Relaxed structures: P63mc CdSe(0001)A on R-3m Bi2Te2S(0001)

4 cells of CdSe(0001)A on 4 of Bi2Te2S(0001), with [1-210] along [1-210]; the film is strained by −1.6% and −1.6% in the plane and +1.5% along its normal. The learned potential PET-MAD placed the film on the substrate, for up to three pairs of terminations. DFT then relaxed up to 6 Å on each side of the interface, with the rest of the substrate held and the rest of the film rigid, and the same atoms of each slab alone.

The interface (24 Bi, 28 Cd, 12 S, 28 Se and 24 Te atoms), relaxed in r2SCAN+rVV10:
116
Lattice="8.5184 0 0 -4.2592 7.3771 0 0 0 67.2" pbc="T T F"
Te 0.006 0.003 6.957
Te 4.265 0.003 6.957
Te -2.124 3.692 6.957
Te 2.136 3.692 6.957
Bi 2.135 1.235 8.729
Bi 6.394 1.235 8.729
Bi 0.005 4.924 8.729
Bi 4.264 4.924 8.729
S 0.005 2.462 10.472
S 4.264 2.462 10.472
S -2.125 6.15 10.472
S 2.134 6.15 10.472
Bi 0 0 12.196
Bi 4.259 0 12.196
Bi -2.13 3.689 12.196
Bi 2.13 3.689 12.196
Te 2.13 1.23 13.973
Te 6.389 1.23 13.973
Te 0 4.918 13.973
Te 4.259 4.918 13.973
Te 0 2.459 17.152
Te 4.259 2.459 17.152
Te -2.13 6.148 17.152
Te 2.13 6.148 17.152
Bi 0 0 18.929
Bi 4.259 0 18.929
Bi -2.13 3.689 18.929
Bi 2.13 3.689 18.929
S 2.13 1.23 20.66
S 6.389 1.23 20.66
S 0 4.918 20.66
S 4.259 4.918 20.66
Bi 0 2.459 22.39
Bi 4.259 2.459 22.39
Bi -2.13 6.148 22.39
Bi 2.13 6.148 22.39
Te 0 0 24.167
Te 4.259 0 24.167
Te -2.13 3.689 24.167
Te 2.13 3.689 24.167
Te 2.13 1.23 27.346
Te 6.389 1.23 27.346
Te 0 4.918 27.346
Te 4.259 4.918 27.346
Bi 0 2.459 29.123
Bi 4.259 2.459 29.123
Bi -2.13 6.148 29.123
Bi 2.13 6.148 29.123
S 8.516 0 30.838
S 4.255 0.005 30.858
S 2.129 3.687 30.86
S 6.382 3.689 30.858
Bi 2.161 1.246 32.592
Bi 6.355 1.244 32.591
Bi -0.003 4.914 32.572
Bi 4.256 4.875 32.592
Te -0.008 2.459 34.337
Te -2.139 6.149 34.335
Te 2.121 6.148 34.335
Te 4.253 2.458 34.418
Cd 0.011 2.667 37.55
Cd -1.966 6.069 37.554
Cd 1.97 6.061 37.552
Se 0.003 0.015 37.743
Se 4.262 0.313 37.685
Se 2.412 3.542 37.681
Se 6.133 3.553 37.684
Cd 4.277 0.051 40.32
Cd 2.19 3.669 40.317
Cd 6.366 3.67 40.319
Cd 0.016 0.005 40.417
Se 0.017 2.493 41.277
Se 4.276 2.465 41.338
Se -2.091 6.14 41.278
Se 2.121 6.139 41.277
Cd 0.013 2.467 43.934
Cd 4.272 2.467 43.934
Cd -2.117 6.156 43.934
Cd 2.142 6.156 43.934
Se 0.013 0.008 44.867
Se 4.272 0.008 44.867
Se -2.117 3.697 44.867
Se 2.142 3.697 44.867
Cd 0.012 0.008 47.513
Cd 4.271 0.008 47.513
Cd -2.118 3.696 47.513
Cd 2.141 3.696 47.513
Se 0.012 2.467 48.445
Se 4.271 2.467 48.445
Se -2.118 6.156 48.445
Se 2.141 6.156 48.445
Cd 0.013 2.467 51.091
Cd 4.272 2.467 51.091
Cd -2.117 6.156 51.091
Cd 2.142 6.156 51.091
Se 0.013 0.008 52.023
Se 4.272 0.008 52.023
Se -2.117 3.697 52.023
Se 2.142 3.697 52.023
Cd 0.012 0.008 54.669
Cd 4.271 0.008 54.669
Cd -2.118 3.696 54.669
Cd 2.141 3.696 54.669
Se 0.019 2.471 55.548
Se 4.265 2.473 55.537
Se 2.143 6.145 55.54
Se -2.12 6.153 55.72
Cd 0.188 2.569 58.169
Cd 4.104 2.576 58.152
Cd 2.15 5.96 58.157
Cd -2.143 6.153 58.425
Se 4.338 0.046 59.152
Se 8.445 0.06 59.201
Se 6.406 3.606 59.191
Se 2.15 3.7 59.402
Cd 6.368 1.232 60.243

The strained slab of P63mc CdSe(0001)A alone (28 Cd and 28 Se atoms), relaxed in r2SCAN+rVV10:
56
Lattice="8.5184 0 0 -4.2592 7.3771 0 0 0 35.84" pbc="T T F"
Se 4.271 0.309 6.643
Cd 0.017 2.676 6.629
Se 2.415 3.545 6.639
Se 6.146 3.563 6.64
Cd -1.955 6.073 6.634
Cd 1.973 6.058 6.631
Se 0.009 0.018 6.68
Cd 4.283 0.061 9.278
Cd 2.201 3.667 9.274
Cd 6.364 3.671 9.275
Cd 0.021 0.009 9.359
Se 0.021 2.495 10.242
Se -2.088 6.145 10.242
Se 2.129 6.141 10.242
Se 4.282 2.467 10.308
Cd 0.021 2.463 12.899
Cd 4.28 2.463 12.899
Cd -2.109 6.151 12.899
Cd 2.15 6.151 12.899
Se 0.021 0.004 13.832
Se 4.28 0.004 13.832
Se -2.109 3.692 13.832
Se 2.15 3.692 13.832
Cd 0.02 0.004 16.477
Cd 4.279 0.004 16.477
Cd -2.11 3.692 16.477
Cd 2.15 3.692 16.477
Se 0.02 2.463 17.41
Se 4.279 2.463 17.41
Se -2.11 6.151 17.41
Se 2.149 6.151 17.41
Cd 0.021 2.463 20.055
Cd 4.28 2.463 20.055
Cd -2.109 6.151 20.055
Cd 2.15 6.151 20.055
Se 0.021 0.004 20.988
Se 4.28 0.004 20.988
Se -2.109 3.692 20.988
Se 2.15 3.692 20.988
Cd 0.02 0.004 23.633
Cd 4.279 0.004 23.633
Cd -2.11 3.692 23.633
Cd 2.15 3.692 23.633
Se 0.027 2.467 24.513
Se 4.273 2.468 24.501
Se 2.151 6.141 24.504
Se -2.112 6.149 24.684
Cd 0.196 2.564 27.134
Cd 4.112 2.572 27.116
Cd 2.158 5.955 27.121
Cd -2.135 6.148 27.389
Se 4.346 0.041 28.116
Se 8.453 0.055 28.166
Se 6.414 3.602 28.155
Se 2.158 3.696 28.366
Cd 6.376 1.227 29.207

The interface (24 Bi, 28 Cd, 12 S, 28 Se and 24 Te atoms), relaxed in r2SCAN+rVV10:
116
Lattice="8.5184 0 0 -4.2592 7.3771 0 0 0 67.2" pbc="T T F"
Te 0.006 0.003 6.696
Te 4.265 0.003 6.696
Te -2.124 3.692 6.696
Te 2.136 3.692 6.696
Bi 2.135 1.235 8.467
Bi 6.394 1.235 8.467
Bi 0.005 4.924 8.467
Bi 4.264 4.924 8.467
S 0.005 2.462 10.21
S 4.264 2.462 10.21
S -2.125 6.15 10.21
S 2.134 6.15 10.21
Bi 0 0 11.934
Bi 4.259 0 11.934
Bi -2.13 3.689 11.934
Bi 2.13 3.689 11.934
Te 2.13 1.23 13.711
Te 6.389 1.23 13.711
Te 0 4.918 13.711
Te 4.259 4.918 13.711
Te 0 2.459 16.89
Te 4.259 2.459 16.89
Te -2.13 6.148 16.89
Te 2.13 6.148 16.89
Bi 0 0 18.668
Bi 4.259 0 18.668
Bi -2.13 3.689 18.668
Bi 2.13 3.689 18.668
S 2.13 1.23 20.398
S 6.389 1.23 20.398
S 0 4.918 20.398
S 4.259 4.918 20.398
Bi 0 2.459 22.128
Bi 4.259 2.459 22.128
Bi -2.13 6.148 22.128
Bi 2.13 6.148 22.128
Te 0 0 23.905
Te 4.259 0 23.905
Te -2.13 3.689 23.905
Te 2.13 3.689 23.905
Te 2.13 1.23 27.084
Te 6.389 1.23 27.084
Te 0 4.918 27.084
Te 4.259 4.918 27.084
Bi 0 2.459 28.861
Bi 4.259 2.459 28.861
Bi -2.13 6.148 28.861
Bi 2.13 6.148 28.861
S 4.255 0.005 30.642
S -0.003 0.093 30.577
S -2.053 3.648 30.571
S 2.057 3.652 30.58
Bi 2.12 1.239 32.349
Bi 6.407 1.238 32.342
Bi 0.005 4.899 32.344
Bi 4.266 4.919 32.256
Te 4.258 2.557 34.071
Te -2.203 6.109 34.079
Te 2.21 6.105 34.065
Te -0.005 2.463 34.169
Se 4.322 0.035 36.299
Cd -1.909 6.266 37.744
Cd 4.337 2.317 37.758
Cd 2.047 6.276 37.758
Se 4.331 4.955 38.445
Cd 0.105 2.499 38.731
Se 2.255 1.234 39.043
Se 6.448 1.258 39.014
Se 0.071 4.998 39.03
Cd 4.358 4.965 41.312
Cd 2.241 1.27 41.645
Cd 6.476 1.269 41.623
Cd 0.101 4.979 41.635
Se 0.101 2.505 42.488
Se 4.36 2.505 42.488
Se -2.028 6.193 42.488
Se 2.231 6.193 42.488
Cd 0.102 2.504 45.133
Cd 4.361 2.504 45.133
Cd -2.028 6.192 45.133
Cd 2.231 6.192 45.133
Se 2.231 1.275 46.066
Se 6.49 1.275 46.066
Se 0.102 4.963 46.066
Se 4.361 4.963 46.066
Cd 2.231 1.275 48.711
Cd 6.49 1.275 48.711
Cd 0.101 4.963 48.711
Cd 4.36 4.963 48.711
Se 0.101 2.505 49.644
Se 4.36 2.505 49.644
Se -2.028 6.193 49.644
Se 2.231 6.193 49.644
Cd 0.102 2.504 52.289
Cd 4.361 2.504 52.289
Cd -2.028 6.192 52.289
Cd 2.231 6.192 52.289
Se 2.231 1.275 53.222
Se 6.49 1.275 53.222
Se 0.102 4.963 53.222
Se 4.361 4.963 53.222
Cd 2.229 1.28 55.868
Cd 6.489 1.284 55.863
Cd 0.1 4.967 55.864
Cd 4.363 4.97 55.864
Se 2.231 6.199 56.737
Se 0.102 2.508 56.815
Se 4.356 2.509 56.813
Se -2.027 6.2 56.818
Cd -0.309 2.745 59.411
Cd 4.775 2.746 59.406
Cd -2.028 5.723 59.413
Cd 2.235 6.198 59.386
Se 6.489 1.209 60.529
Se 0.166 5.003 60.525
Se 4.3 5 60.527

The strained slab of P63mc CdSe(0001)A alone (28 Cd and 28 Se atoms), relaxed in r2SCAN+rVV10:
56
Lattice="8.5184 0 0 -4.2592 7.3771 0 0 0 38.4" pbc="T T F"
Se 4.386 0.058 7.004
Cd 4.39 2.277 8.595
Cd -1.797 6.331 8.601
Cd 2.047 6.325 8.595
Se 4.383 4.975 9.26
Cd 0.123 2.525 9.718
Se 2.296 1.269 9.904
Se 6.473 1.262 9.908
Se 0.124 5.032 9.913
Cd 4.38 4.967 12.123
Cd 2.27 1.266 12.515
Cd 6.492 1.268 12.52
Cd 0.121 4.988 12.522
Se 0.12 2.509 13.354
Se 4.38 2.509 13.354
Se -2.009 6.197 13.354
Se 2.25 6.197 13.354
Cd 0.121 2.508 15.999
Cd 4.38 2.508 15.999
Cd -2.009 6.196 15.999
Cd 2.25 6.196 15.999
Se 2.25 1.279 16.932
Se 6.51 1.279 16.932
Se 0.121 4.967 16.932
Se 4.38 4.967 16.932
Cd 2.25 1.279 19.578
Cd 6.509 1.279 19.578
Cd 0.12 4.968 19.578
Cd 4.38 4.968 19.578
Se 0.12 2.509 20.51
Se 4.38 2.509 20.51
Se -2.009 6.197 20.51
Se 2.25 6.197 20.51
Cd 0.121 2.508 23.156
Cd 4.38 2.508 23.156
Cd -2.009 6.196 23.156
Cd 2.25 6.196 23.156
Se 2.25 1.279 24.088
Se 6.51 1.279 24.088
Se 0.121 4.967 24.088
Se 4.38 4.967 24.088
Cd 2.248 1.284 26.734
Cd 6.508 1.288 26.73
Cd 0.119 4.971 26.731
Cd 4.383 4.974 26.731
Se 2.25 6.203 27.604
Se 0.121 2.512 27.681
Se 4.375 2.513 27.68
Se -2.008 6.204 27.684
Cd -0.29 2.749 30.277
Cd 4.794 2.75 30.272
Cd -2.009 5.728 30.279
Cd 2.254 6.202 30.252
Se 6.508 1.213 31.396
Se 0.185 5.007 31.392
Se 4.319 5.004 31.393
